Relaxed point defects in ZrLu2O5 (C2/c)

Each is one defect in a periodic cell, named by the atoms that it adds and removes. Nearby atoms may have rearranged, and its site needn't be the most stable one. Unless it was free, the lattice is the bulk crystal's, which may come from another functional.

One interstitial Lu atom (Lu21O50Zr10, charge +3), loosely relaxed in r2SCAN:
81
Lattice="-5.7057 8.2096 0.257 8.8229 0 6.6151 8.2941 2.7365 -7.3861" pbc="T T T"
O 7.376 4.6 -7.032
Lu 6.061 5.486 -5.533
Lu 3.532 8.228 -5.441
O 1.919 9.946 -5.341
O 5.383 9.03 -4.797
O 5.3 3.643 -4.688
O 8 4.577 -4.191
Zr 7.022 2.788 -3.859
O 2.249 7.28 -3.934
Zr 6.995 8.233 -3.761
O 11.752 3.622 -3.661
O 6.045 6.414 -3.533
O 0.35 9.15 -3.173
O 8.704 1.973 -2.94
O 8.646 7.392 -2.809
O 2.946 4.613 -2.579
Lu 13.653 2.68 -2.395
O 12.07 6.495 -2.26
Lu 8.032 5.46 -2.15
Lu 10.496 2.732 -2.127
Lu 4.981 5.323 -2.15
Lu 2.219 2.619 -1.954
O 6.424 3.722 -2.003
Lu 10.441 8.192 -2.033
Lu 2.219 8.371 -2.015
O 6.306 9.185 -2.009
O 0.809 6.434 -1.658
Lu -0.916 8.199 -1.664
O 9.793 4.62 -1.418
O 9.744 10.099 -1.379
O 4.066 1.878 -1.262
O 3.901 7.175 -1.253
O 12.411 3.63 -0.86
O -1.705 4.569 -0.927
Lu 2.568 5.522 -0.66
O 6.595 6.319 -0.68
Zr 11.454 5.469 -0.498
O 1.118 3.828 -0.367
O 0.968 9.144 -0.36
Zr 5.635 8.15 -0.258
O 10.346 1.726 -0.157
Zr 5.653 2.719 -0.212
O 10.414 7.242 -0.072
Zr 0.016 0.004 0.014
O 4.449 4.546 0.054
Zr -0.293 5.448 0.147
O -1.012 7.303 0.375
O 13.061 6.33 0.465
O 7.274 3.593 0.749
O 7.266 8.952 0.722
O 1.659 0.854 0.957
Lu 12.359 2.712 1.135
O 1.651 6.22 1.121
O 10.771 4.41 1.283
Lu 9.131 2.741 1.372
Lu 6.635 5.516 1.414
Lu 9.165 8.251 1.408
O 5.049 1.701 1.547
O 4.976 7.124 1.538
Lu 0.958 2.742 1.654
Lu 0.94 8.231 1.685
O -0.649 4.415 1.822
Lu -2.256 8.227 1.95
Lu 3.527 5.407 2.073
O 8.432 6.346 2.152
O 2.751 9.053 2.381
O 2.761 3.489 2.458
O 11.093 1.799 2.654
Zr 10.089 5.464 2.946
O 5.376 4.54 2.961
O -0.307 7.27 3.199
Zr 4.424 8.227 3.302
Zr 4.43 2.664 3.39
O 9.133 3.667 3.415
O 3.437 6.45 3.879
O 6.082 1.832 4.286
O 6.072 7.374 4.268
O 9.475 1.036 4.833
Lu 7.882 2.684 4.909
Lu 5.315 5.492 5.006
O 4.105 6.4 6.562

Zr in place of one O atom (Lu20O49Zr11, charge -3, atomic moments summing to 0.7 μB), loosely relaxed in r2SCAN:
80
Lattice="-5.7057 8.2096 0.257 8.8229 0 6.6151 8.2941 2.7365 -7.3861" pbc="T T T"
O 7.356 4.503 -7.001
Lu 6.092 5.42 -5.499
Lu 3.495 8.166 -5.432
O 1.951 9.864 -5.341
O 5.351 3.528 -4.781
O 5.17 9.128 -4.628
O 8.089 4.34 -4.259
O 2.251 7.247 -3.911
Zr 7.009 2.658 -3.766
O 11.71 3.682 -3.691
Zr 6.771 8.151 -3.667
O 5.988 6.22 -3.497
O 0.211 9.104 -3.243
O 2.899 4.616 -2.64
O 2.871 9.998 -2.503
Lu 13.661 2.751 -2.441
Lu 7.956 5.507 -2.35
O 8.546 7.568 -2.449
O 12.061 6.512 -2.255
Lu 10.404 2.701 -2.203
Lu 2.199 2.673 -2.005
O 6.362 3.756 -2.048
Lu 10.511 8.239 -1.988
Lu 4.754 5.395 -1.942
O 0.524 6.494 -1.947
O 6.348 9.415 -1.934
Lu 2.213 8.004 -1.767
Lu -1.007 8.156 -1.688
O 9.75 4.656 -1.519
O 4.226 7.407 -1.454
O 9.776 10.167 -1.414
O 4.03 1.909 -1.299
O 12.426 3.672 -0.852
O -1.673 4.57 -0.808
O 6.657 6.336 -0.674
O 0.952 3.526 -0.513
Zr 11.416 5.434 -0.515
O 0.906 9.192 -0.492
Zr 5.661 2.708 -0.28
Zr 5.73 8.202 -0.325
O 10.389 1.799 -0.16
O 10.469 7.236 -0.038
O 4.656 4.51 0.071
Zr 0.14 5.479 0.075
O 2.043 6.76 0.222
O -0.979 7.384 0.324
Zr -5.646 8.195 0.284
O 13.066 6.268 0.481
O 7.295 3.544 0.715
O 7.343 9.023 0.712
O 1.758 0.765 0.873
Lu 12.342 2.722 1.132
O 10.74 4.404 1.243
Lu 6.578 5.468 1.342
Lu 9.142 2.731 1.368
Lu 9.151 8.203 1.411
O 5.005 1.746 1.513
Lu 0.998 2.696 1.543
Lu 3.372 5.533 1.493
O 5.003 7.189 1.466
Lu 0.931 8.181 1.503
O 8.424 6.266 1.99
Lu -2.179 8.126 1.959
O 8.412 0.854 2.062
O 2.661 3.639 2.526
O 11.042 1.754 2.613
Zr 0.904 5.387 2.758
O 5.351 4.591 2.933
Zr 10.047 5.459 3.034
O -0.263 7.341 3.222
Zr 4.37 2.762 3.28
Zr 4.306 8.143 3.263
O 9.077 3.632 3.379
O 3.149 6.428 3.578
O 5.968 7.306 4.245
O 6.01 1.989 4.328
O 9.446 0.96 4.801
Lu 7.893 2.745 5.002
Lu 5.409 5.371 5.012
O 4.113 6.347 6.497
